Relaxed structures: Mo(110) on Si-ended La2SiO5(010) (X1 oxyorthosilicate structure)

The metal film is strained to fit the substrate, and the learned potential PET-MAD placed it. DFT then relaxed the substrate's upper half and the film's two nearest planes, with the rest of the film rigid.

The substrate's slab alone (16 La, 40 O and 8 Si atoms), relaxed in r2SCAN+rVV10:
64
Lattice="7.0313 0 0 -2.9526 8.806 0 0 0 33.8085" pbc="T T F"
O 0.144 1.628 5.527
O 2.552 3.244 5.532
La 0.231 4.058 5.5
O -1.67 5.213 5.527
La 2.354 1.111 5.811
O 1.194 8.275 6.487
La 3.935 4.529 7.015
O 1.504 5.578 7.095
La 5.957 1.136 7.429
O -0.82 3.433 7.473
Si 1.456 7.134 7.601
O 3.751 1.999 7.805
O 1.385 1.006 8.055
O 2.86 7.541 8.376
O 0.318 7.122 8.813
Si 2.566 1.809 8.922
La 0.106 4.657 9.191
O 4.874 5.478 9.228
O 2.184 3.332 9.354
La -1.948 7.829 9.542
O 6.316 0.836 10.131
O 2.873 0.88 10.206
La 1.556 7.848 10.911
O -1.085 3.371 11.02
La 3.622 4.504 10.999
O 1.389 5.478 11.103
Si 6.129 1.794 11.424
O 3.756 7.014 11.508
O -0.803 7.628 11.762
O 4.873 1.211 12.289
O 0.327 1.808 12.521
Si -2.057 7.032 12.609
O 2.737 3.406 12.946
La 0.471 4.35 12.976
O 5.164 5.467 13.023
La 2.561 1.004 13.056
O 1.094 7.897 13.859
O -2.345 7.958 13.886
La 6.091 1.167 14.703
O -0.768 3.549 14.776
La 3.973 4.194 14.817
O 1.836 5.488 14.815
O 1.428 1.227 15.205
Si 1.47 7.05 15.172
O 3.869 1.726 15.393
O 2.642 7.838 16.022
Si 2.507 1.7 16.305
O 0.277 6.893 16.306
La -1.99 7.525 16.281
O 4.854 5.231 16.797
O 2.46 3.217 16.881
La 0.273 4.441 16.915
O -0.345 1.969 17.07
O 2.379 0.584 17.51
O 2.036 5.598 18.441
La 1.659 7.945 18.45
O -2.672 8.008 18.465
La 3.776 4.278 18.614
Si -0.644 2.101 18.667
O -0.834 3.717 18.907
Si 1.484 0.193 18.97
O 5.03 1.357 19.087
O 0.753 1.575 19.453
O -0.296 8.275 19.747

The strained film alone (36 Mo atoms), relaxed in r2SCAN+rVV10:
36
Lattice="7.0313 0 0 -2.9526 8.806 0 0 0 33.8085" pbc="T T F"
Mo 1.902 0.063 21.912
Mo 6.262 1.041 21.912
Mo 3.59 2.02 21.912
Mo 0.918 2.998 21.912
Mo 5.278 3.977 21.912
Mo 2.606 4.955 21.912
Mo -0.066 5.934 21.912
Mo 4.293 6.912 21.912
Mo 1.622 7.891 21.912
Mo 4.084 0.556 24.056
Mo 1.412 1.534 24.056
Mo 5.771 2.513 24.056
Mo 3.099 3.491 24.056
Mo 0.427 4.47 24.056
Mo 4.787 5.448 24.056
Mo 2.115 6.427 24.056
Mo -0.557 7.405 24.056
Mo 3.803 8.383 24.056
Mo 1.9 0.064 26.314
Mo 6.26 1.042 26.314
Mo 3.588 2.021 26.314
Mo 0.916 2.999 26.314
Mo 5.276 3.978 26.314
Mo 2.604 4.956 26.314
Mo -0.068 5.935 26.314
Mo 4.291 6.913 26.314
Mo 1.62 7.892 26.314
Mo 4.08 0.553 28.537
Mo 1.408 1.532 28.537
Mo 5.768 2.51 28.537
Mo 3.096 3.489 28.537
Mo 0.424 4.467 28.537
Mo 4.783 5.445 28.537
Mo 2.112 6.424 28.537
Mo -0.56 7.402 28.537
Mo 3.799 8.381 28.537
